Relaxed structures from a DFT study of H at the Σ11 (113)[1-10] symmetric tilt grain boundary in fcc Rh

They can include metastable forms and reference structures, such as a clean host or a free molecule. Learned potentials proposed many of the starting structures, and made any amorphous part.

A bicrystal and its third vector (HRh168), relaxed in r2SCAN:
169
Lattice="9.4061 4.4566 0 0 8.9132 0 0 -0.0001 27.7622" pbc="T T T"
Rh 1.342 3.242 0
Rh 4.029 3.242 0
Rh 6.717 3.241 0
Rh 2.686 7.698 -0.001
Rh 5.373 7.698 0
Rh 8.06 7.698 0
Rh 9.404 12.155 0
Rh 1.342 5.672 1.267
Rh 4.029 5.672 1.267
Rh 6.717 5.672 1.267
Rh 9.404 5.672 1.267
Rh 2.686 10.129 1.267
Rh 5.373 10.129 1.267
Rh 8.061 10.129 1.267
Rh 2.686 3.654 2.325
Rh 5.373 3.654 2.325
Rh 1.342 8.111 2.325
Rh 4.029 8.111 2.325
Rh 6.717 8.111 2.325
Rh 9.404 8.111 2.325
Rh 8.06 12.567 2.325
Rh 1.342 1.632 3.507
Rh 2.686 6.089 3.507
Rh 5.373 6.089 3.507
Rh 8.06 6.089 3.507
Rh 4.029 10.545 3.507
Rh 6.717 10.546 3.507
Rh 9.404 10.545 3.507
Rh 1.342 4.056 4.645
Rh 4.03 4.056 4.645
Rh 6.717 4.056 4.645
Rh 2.686 8.512 4.645
Rh 5.373 8.512 4.645
Rh 8.06 8.512 4.645
Rh 9.404 12.969 4.645
Rh 2.686 2.031 5.79
Rh 1.342 6.488 5.791
Rh 4.029 6.488 5.791
Rh 6.716 6.488 5.79
Rh 9.404 6.488 5.79
Rh 5.374 10.944 5.79
Rh 8.061 10.944 5.79
Rh 2.686 4.464 6.936
Rh 5.373 4.463 6.936
Rh 8.06 4.463 6.936
Rh 1.342 8.92 6.936
Rh 4.03 8.92 6.936
Rh 6.717 8.92 6.936
Rh 9.404 8.92 6.936
Rh 1.342 2.438 8.081
Rh 4.03 2.438 8.081
Rh 2.686 6.896 8.083
Rh 5.373 6.896 8.083
Rh 8.06 6.896 8.082
Rh 6.717 11.352 8.082
Rh 9.404 11.352 8.083
Rh 1.341 4.87 9.227
Rh 4.03 4.87 9.227
Rh 6.718 4.872 9.228
Rh 9.404 4.87 9.228
Rh 2.686 9.326 9.227
Rh 5.374 9.327 9.227
Rh 8.06 9.328 9.228
Rh 2.686 2.834 10.362
Rh 5.375 2.838 10.365
Rh 1.342 7.293 10.368
Rh 4.03 7.293 10.367
Rh 6.717 7.296 10.368
Rh 9.402 7.294 10.365
Rh 8.06 11.752 10.368
Rh 1.341 0.813 11.547
Rh 2.686 5.27 11.538
Rh 5.377 5.273 11.543
Rh 4.031 9.726 11.547
Rh 9.4 9.729 11.543
Rh 8.059 5.275 11.55
Rh 6.718 9.732 11.55
Rh 1.336 3.243 12.595
Rh 4.036 3.243 12.595
Rh 6.717 3.255 12.611
Rh 2.686 7.715 12.607
Rh 5.375 7.713 12.607
Rh 8.06 7.711 12.611
Rh 9.403 12.17 12.607
Rh 1.321 5.697 13.866
Rh 4.05 5.697 13.866
Rh 6.718 5.685 13.88
Rh 9.404 5.683 13.877
Rh 2.686 10.133 13.876
Rh 5.373 10.139 13.877
Rh 8.059 10.142 13.88
H 2.686 4.542 14.481
Rh 1.326 3.232 15.15
Rh 4.045 3.232 15.15
Rh 6.719 3.255 15.15
Rh 2.686 7.723 15.152
Rh 5.373 7.71 15.151
Rh 8.058 7.712 15.15
Rh 9.404 12.167 15.151
Rh 1.34 0.813 16.214
Rh 5.386 5.273 16.219
Rh 8.061 5.273 16.209
Rh 4.031 9.726 16.214
Rh 6.716 9.73 16.209
Rh 9.391 9.73 16.219
Rh 2.686 5.283 16.251
Rh 2.686 2.83 17.402
Rh 5.376 2.837 17.397
Rh 1.34 7.295 17.393
Rh 4.031 7.295 17.393
Rh 6.717 7.295 17.393
Rh 9.402 7.294 17.397
Rh 8.06 11.752 17.393
Rh 1.339 4.869 18.536
Rh 4.032 4.869 18.536
Rh 6.718 4.87 18.534
Rh 9.403 4.87 18.533
Rh 2.686 9.326 18.534
Rh 5.374 9.327 18.533
Rh 8.059 9.327 18.534
Rh 1.341 2.438 19.68
Rh 4.03 2.438 19.68
Rh 2.686 6.895 19.679
Rh 5.373 6.896 19.679
Rh 8.059 6.895 19.681
Rh 6.718 11.352 19.681
Rh 9.404 11.353 19.679
Rh 2.686 4.463 20.826
Rh 5.373 4.463 20.825
Rh 8.061 4.463 20.825
Rh 1.342 8.92 20.824
Rh 4.029 8.92 20.824
Rh 6.717 8.92 20.825
Rh 9.404 8.92 20.825
Rh 2.686 2.031 21.971
Rh 1.342 6.488 21.971
Rh 4.029 6.488 21.971
Rh 6.716 6.488 21.971
Rh 9.404 6.488 21.971
Rh 5.373 10.944 21.971
Rh 8.061 10.944 21.971
Rh 1.342 4.056 23.116
Rh 4.03 4.056 23.116
Rh 6.717 4.056 23.117
Rh 2.686 8.513 23.116
Rh 5.373 8.512 23.117
Rh 8.06 8.512 23.117
Rh 9.405 12.969 23.117
Rh 1.342 1.632 24.255
Rh 2.686 6.089 24.255
Rh 5.373 6.089 24.254
Rh 8.06 6.089 24.255
Rh 4.029 10.545 24.255
Rh 6.717 10.545 24.255
Rh 9.404 10.545 24.254
Rh 2.686 3.654 25.436
Rh 5.373 3.654 25.437
Rh 1.342 8.111 25.437
Rh 4.029 8.111 25.437
Rh 6.717 8.11 25.437
Rh 9.404 8.111 25.437
Rh 8.061 12.567 25.437
Rh 1.342 5.672 26.494
Rh 4.029 5.672 26.494
Rh 6.717 5.672 26.494
Rh 9.404 5.672 26.494
Rh 2.686 10.129 26.494
Rh 5.373 10.129 26.494
Rh 8.061 10.129 26.494

A bicrystal and its third vector (HRh72), relaxed in r2SCAN:
73
Lattice="4.0312 4.4566 0 -4.0312 4.4566 0 -0.0002 0 27.7881" pbc="T T T"
Rh -1.344 3.24 0.001
Rh 1.344 3.24 0.002
Rh 0 7.696 0.002
Rh 0 1.213 1.268
Rh -1.344 5.67 1.268
Rh 1.344 5.67 1.268
Rh -2.688 3.652 2.328
Rh 0 3.652 2.327
Rh 2.687 3.652 2.328
Rh -1.344 1.629 3.509
Rh 1.343 1.629 3.509
Rh 0 6.086 3.509
Rh -1.344 4.053 4.647
Rh 1.344 4.053 4.648
Rh 0 8.509 4.648
Rh 0 2.028 5.793
Rh -1.344 6.485 5.794
Rh 1.343 6.485 5.793
Rh -2.688 4.46 6.939
Rh 0 4.46 6.939
Rh 2.687 4.461 6.94
Rh -1.344 2.437 8.086
Rh 1.343 2.436 8.085
Rh 0 6.892 8.085
Rh -0.001 0.41 9.231
Rh -1.344 4.868 9.229
Rh 1.344 4.867 9.231
Rh -0.001 2.834 10.371
Rh -1.344 7.289 10.368
Rh 1.344 7.29 10.371
Rh -2.685 5.266 11.547
Rh -0.003 5.267 11.547
Rh 2.687 5.271 11.545
Rh 1.338 3.242 12.605
Rh -1.344 3.256 12.621
Rh 0.005 7.699 12.605
Rh 0.021 1.233 13.877
Rh -1.344 5.672 13.891
Rh 1.323 5.69 13.876
H 2.686 4.539 14.488
Rh 1.329 3.228 15.167
Rh -1.343 3.263 15.169
Rh 0.016 7.685 15.166
Rh -2.679 5.266 16.244
Rh -0.008 5.266 16.244
Rh 2.688 5.281 16.27
Rh 0.001 2.834 17.42
Rh -1.344 7.286 17.424
Rh 1.343 7.29 17.42
Rh 0.001 0.408 18.561
Rh -1.344 4.865 18.562
Rh 1.344 4.864 18.561
Rh -1.344 2.435 19.709
Rh 1.344 2.434 19.707
Rh 0.001 6.891 19.706
Rh -2.688 4.459 20.852
Rh 0 4.459 20.852
Rh 2.687 4.459 20.853
Rh 0 2.027 21.997
Rh -1.344 6.483 21.998
Rh 1.344 6.484 21.998
Rh -1.344 4.052 23.145
Rh 1.344 4.052 23.144
Rh 0 8.508 23.144
Rh -1.344 1.629 24.283
Rh 1.344 1.629 24.283
Rh 0 6.085 24.283
Rh -2.688 3.651 25.464
Rh 0 3.651 25.464
Rh 2.687 3.651 25.464
Rh 0 1.213 26.524
Rh -1.344 5.668 26.524
Rh 1.344 5.669 26.524

A bicrystal and its third vector (HRh24), relaxed in r2SCAN:
25
Lattice="2.6874 0 0 1.3437 4.4566 0.0007 -0.0002 0.0047 27.8653" pbc="T T T"
Rh 1.341 3.24 0.001
Rh 2.685 1.217 1.269
Rh 2.685 3.655 2.326
Rh 1.341 1.633 3.508
Rh 1.341 4.056 4.646
Rh 2.685 2.033 5.792
Rh 1.341 0.01 6.938
Rh 1.341 2.443 8.085
Rh 2.685 0.416 9.229
Rh 2.685 2.84 10.368
Rh 1.341 0.819 11.537
Rh 1.341 3.247 12.604
Rh 2.685 1.25 13.886
H 1.341 0.083 14.564
Rh 1.341 3.24 15.214
Rh 1.341 0.841 16.354
Rh 2.685 2.848 17.499
Rh 2.685 0.421 18.64
Rh 1.341 2.453 19.786
Rh 1.341 0.021 20.929
Rh 2.685 2.044 22.074
Rh 1.341 4.068 23.222
Rh 1.341 1.644 24.358
Rh 2.685 3.665 25.542
Rh 2.685 1.227 26.598
